Relaxed structures: Immm Li2PdO2(001) on P42/mnm SnO2(101)

5 cells of Li2PdO2(001) on 2 of SnO2(101), with [110] along [010]; the film is strained by −0.1% and −2.3% in the plane and +1.0% along its normal. The learned potential PET-MAD placed the film on the substrate, for up to three pairs of terminations. DFT then relaxed up to 6 Å on each side of the interface, with the rest of the substrate held and the rest of the film rigid, and the same atoms of each slab alone.

The interface (50 Li, 106 O, 25 Pd and 28 Sn atoms), relaxed in r2SCAN+rVV10:
209
Lattice="4.7519 0 0 0 11.4633 0 0 0 53.76" pbc="T T F"
O 0.876 0.989 6.556
O 1.494 3.851 6.555
O 0.876 6.72 6.556
O 1.494 9.583 6.555
Sn 2.195 2.227 7.429
Sn 0.182 5.092 7.429
Sn 2.195 7.959 7.429
Sn 0.182 10.824 7.429
O 3.286 0.513 8.127
O 3.84 3.379 8.13
O 3.286 6.245 8.127
O 3.84 9.11 8.13
O 1.455 2.027 9.31
O 0.92 4.892 9.311
O 1.455 7.759 9.31
O 0.92 10.623 9.311
Sn 2.407 0.357 10.036
Sn 4.72 3.222 10.037
Sn 2.407 6.088 10.036
Sn 4.72 8.953 10.037
O 3.825 1.568 10.857
O 3.3 4.433 10.855
O 3.825 7.3 10.857
O 3.3 10.165 10.855
O 1.452 0.232 11.884
O 0.923 3.098 11.884
O 1.452 5.964 11.884
O 0.923 8.829 11.884
Sn 0 1.436 12.696
Sn 2.376 4.302 12.696
Sn 0 7.168 12.696
Sn 2.376 10.034 12.696
O 3.3 2.64 13.509
O 3.828 5.506 13.509
O 3.3 8.372 13.509
O 3.828 11.238 13.509
O 0.923 1.306 14.541
O 1.452 4.172 14.541
O 0.923 7.037 14.541
O 1.452 9.903 14.541
Sn 2.376 2.51 15.354
Sn 0 5.376 15.354
Sn 2.376 8.242 15.354
Sn 0 11.107 15.354
O 3.3 0.848 16.166
O 3.828 3.714 16.166
O 3.3 6.58 16.166
O 3.828 9.446 16.166
O 1.452 2.38 17.198
O 0.923 5.246 17.198
O 1.452 8.111 17.198
O 0.923 10.977 17.198
Sn 2.376 0.718 18.011
Sn 0 3.584 18.011
Sn 2.376 6.45 18.011
Sn 0 9.316 18.011
O 3.828 1.922 18.823
O 3.3 4.788 18.823
O 3.828 7.654 18.823
O 3.3 10.52 18.823
O 1.466 0.581 19.861
O 0.901 3.49 19.874
O 1.477 6.356 19.872
O 0.865 9.22 19.895
Sn 0.033 1.794 20.651
Sn 2.381 4.685 20.663
Sn 4.736 7.527 20.68
Sn 2.362 10.368 20.675
O 3.207 2.909 21.305
O 3.864 0.094 21.4
O 3.918 5.804 21.402
O 3.174 8.643 21.416
O 0.918 1.635 22.548
O 1.622 4.61 22.625
O 0.823 7.432 22.593
O 1.589 10.353 22.667
Sn 2.498 2.817 23.191
Sn 4.672 5.702 23.329
Sn 4.607 11.372 23.26
Sn 2.412 8.523 23.36
O 4.133 3.863 23.751
O 4.088 9.541 23.867
O 3.063 6.724 24.017
O 3.347 1.252 24.09
Li 2.145 5.309 25.057
Li 4.377 2.708 25.248
O 0.396 5.975 25.489
O 1.989 8.658 25.529
Li 0.329 9.552 25.471
Li 2.565 0.642 25.619
Li 3.604 7.321 25.652
O 2.846 3.787 25.833
O 1.033 1.656 25.913
O 4.003 10.955 25.923
Pd 1.163 7.311 26.884
Pd 4.025 4.964 26.984
Pd 2.978 9.696 27.067
Pd 0.147 0.523 27.296
Pd 1.992 2.788 27.254
O 0.244 6.204 28.304
O 1.988 8.447 28.343
O 3.071 4.012 28.509
O 3.901 10.706 28.571
O 1.112 1.632 28.713
Li 3.5 7.338 28.915
Li 2.542 0.484 29.025
Li 4.419 2.77 28.999
Li 1.59 5.044 28.958
Li 0.64 9.647 28.982
Li 1.12 7.341 29.779
Li 2.034 2.758 29.94
Li 3.941 5.054 29.862
Li 3.043 9.645 29.913
Li 0.186 0.494 29.955
O 2.536 6.224 30.335
O 4.454 8.462 30.335
O 3.483 1.625 30.376
O 0.624 3.946 30.362
O 1.595 10.758 30.364
Pd 2.539 0.471 31.745
Pd 4.44 2.764 31.745
Pd 1.589 5.057 31.745
Pd 3.49 7.349 31.745
Pd 0.638 9.642 31.745
O 3.491 1.617 33.137
O 0.639 3.91 33.137
O 2.54 6.203 33.137
O 4.441 8.495 33.137
O 1.59 10.788 33.137
Li 0.162 0.471 33.604
Li 2.063 2.763 33.604
Li 3.964 5.056 33.604
Li 1.113 7.349 33.604
Li 3.013 9.641 33.604
Li 2.538 0.472 34.514
Li 4.439 2.764 34.514
Li 1.588 5.057 34.514
Li 3.489 7.35 34.514
Li 0.637 9.643 34.514
O 1.112 1.618 34.98
O 3.013 3.911 34.98
O 0.161 6.204 34.98
O 2.062 8.496 34.98
O 3.963 10.789 34.98
Pd 0.163 0.471 36.372
Pd 2.064 2.764 36.372
Pd 3.965 5.057 36.372
Pd 1.113 7.349 36.372
Pd 3.014 9.642 36.372
O 1.115 1.617 37.764
O 3.015 3.91 37.764
O 0.164 6.203 37.764
O 2.065 8.495 37.764
O 3.966 10.788 37.764
Li 2.538 0.471 38.231
Li 4.439 2.763 38.231
Li 1.588 5.056 38.231
Li 3.489 7.349 38.231
Li 0.637 9.641 38.231
Li 0.162 0.472 39.14
Li 2.063 2.764 39.14
Li 3.964 5.057 39.14
Li 1.113 7.35 39.14
Li 3.013 9.643 39.14
O 3.488 1.618 39.607
O 0.637 3.911 39.607
O 2.538 6.204 39.607
O 4.438 8.496 39.607
O 1.587 10.789 39.607
Pd 2.539 0.471 40.998
Pd 4.44 2.764 40.998
Pd 1.589 5.057 40.998
Pd 3.49 7.349 40.998
Pd 0.638 9.642 40.998
O 3.496 1.613 42.386
O 0.645 3.906 42.386
O 2.545 6.198 42.386
O 4.446 8.491 42.386
O 1.595 10.784 42.386
Li 0.17 0.468 42.869
Li 2.07 2.761 42.869
Li 3.971 5.054 42.869
Li 1.12 7.346 42.869
Li 3.021 9.639 42.869
Li 2.547 0.467 43.728
Li 4.448 2.76 43.728
Li 1.597 5.053 43.728
Li 3.498 7.345 43.728
Li 0.646 9.638 43.728
O 1.12 1.614 44.224
O 3.021 3.906 44.224
O 0.17 6.199 44.224
O 2.071 8.492 44.224
O 3.971 10.784 44.224
Pd 0.172 0.467 45.629
Pd 2.073 2.759 45.629
Pd 3.974 5.052 45.629
Pd 1.123 7.345 45.629
Pd 3.023 9.637 45.629
O 1.125 1.611 46.99
O 3.026 3.904 46.99
O 0.175 6.197 46.99
O 2.076 8.489 46.99
O 3.976 10.782 46.99
Li 2.534 0.447 47.154
Li 4.435 2.74 47.154
Li 1.584 5.032 47.154
Li 3.484 7.325 47.154
Li 0.633 9.617 47.154

The strained slab of Immm Li2PdO2(001) alone (50 Li, 50 O and 25 Pd atoms), relaxed in r2SCAN+rVV10:
125
Lattice="4.7519 0 0 0 11.4633 0 0 0 35.84" pbc="T T F"
Li 2.528 0.465 7.11
Li 4.429 2.757 7.11
Li 1.578 5.05 7.11
Li 3.479 7.343 7.11
Li 0.628 9.636 7.11
O 1.117 1.628 7.29
O 3.017 3.921 7.29
O 0.166 6.213 7.29
O 2.067 8.506 7.29
O 3.968 10.799 7.29
Pd 0.165 0.482 8.659
Pd 2.066 2.774 8.659
Pd 3.967 5.067 8.659
Pd 1.116 7.36 8.659
Pd 3.017 9.652 8.659
O 1.115 1.629 10.063
O 3.016 3.921 10.063
O 0.165 6.214 10.063
O 2.066 8.507 10.063
O 3.967 10.8 10.063
Li 2.542 0.484 10.557
Li 4.443 2.776 10.557
Li 1.591 5.069 10.557
Li 3.492 7.361 10.557
Li 0.64 9.653 10.557
Li 0.165 0.483 11.419
Li 2.066 2.776 11.419
Li 3.966 5.068 11.419
Li 1.115 7.361 11.42
Li 3.016 9.654 11.419
O 3.491 1.63 11.905
O 0.64 3.922 11.905
O 2.541 6.215 11.905
O 4.441 8.508 11.905
O 1.59 10.8 11.905
Pd 2.54 0.484 13.294
Pd 4.441 2.776 13.294
Pd 1.59 5.069 13.294
Pd 3.491 7.362 13.294
Pd 0.639 9.654 13.294
O 3.492 1.63 14.687
O 0.64 3.923 14.687
O 2.541 6.215 14.687
O 4.442 8.508 14.687
O 1.591 10.801 14.687
Li 0.163 0.483 15.154
Li 2.064 2.776 15.154
Li 3.965 5.068 15.154
Li 1.114 7.361 15.154
Li 3.014 9.654 15.154
Li 2.539 0.484 16.063
Li 4.44 2.777 16.063
Li 1.589 5.07 16.063
Li 3.49 7.362 16.063
Li 0.638 9.655 16.063
O 1.113 1.631 16.53
O 3.014 3.924 16.53
O 0.163 6.216 16.53
O 2.063 8.509 16.53
O 3.964 10.802 16.53
Pd 0.164 0.484 17.921
Pd 2.065 2.776 17.921
Pd 3.966 5.069 17.921
Pd 1.115 7.362 17.921
Pd 3.015 9.654 17.921
O 1.116 1.63 19.313
O 3.017 3.923 19.313
O 0.165 6.215 19.313
O 2.066 8.508 19.313
O 3.967 10.801 19.313
Li 2.539 0.483 19.78
Li 4.44 2.776 19.78
Li 1.589 5.068 19.78
Li 3.49 7.361 19.78
Li 0.638 9.654 19.78
Li 0.163 0.484 20.689
Li 2.064 2.777 20.689
Li 3.965 5.07 20.689
Li 1.114 7.362 20.689
Li 3.014 9.655 20.689
O 3.489 1.631 21.156
O 0.638 3.924 21.156
O 2.539 6.216 21.156
O 4.439 8.509 21.156
O 1.588 10.802 21.156
Pd 2.54 0.484 22.548
Pd 4.441 2.776 22.548
Pd 1.59 5.069 22.548
Pd 3.491 7.362 22.548
Pd 0.639 9.654 22.548
O 3.497 1.625 23.935
O 0.646 3.918 23.935
O 2.546 6.211 23.935
O 4.447 8.504 23.935
O 1.596 10.796 23.935
Li 0.171 0.481 24.418
Li 2.071 2.773 24.418
Li 3.972 5.066 24.418
Li 1.121 7.359 24.418
Li 3.022 9.651 24.418
Li 2.548 0.48 25.278
Li 4.449 2.772 25.278
Li 1.598 5.065 25.278
Li 3.499 7.358 25.278
Li 0.648 9.65 25.278
O 1.121 1.626 25.773
O 3.022 3.919 25.773
O 0.171 6.212 25.773
O 2.072 8.504 25.773
O 3.972 10.797 25.773
Pd 0.173 0.479 27.178
Pd 2.074 2.772 27.178
Pd 3.975 5.064 27.178
Pd 1.124 7.357 27.178
Pd 3.024 9.65 27.178
O 1.126 1.624 28.539
O 3.027 3.916 28.539
O 0.176 6.209 28.539
O 2.077 8.502 28.539
O 3.977 10.794 28.539
Li 2.535 0.459 28.703
Li 4.436 2.752 28.703
Li 1.585 5.045 28.703
Li 3.486 7.337 28.703
Li 0.634 9.63 28.703
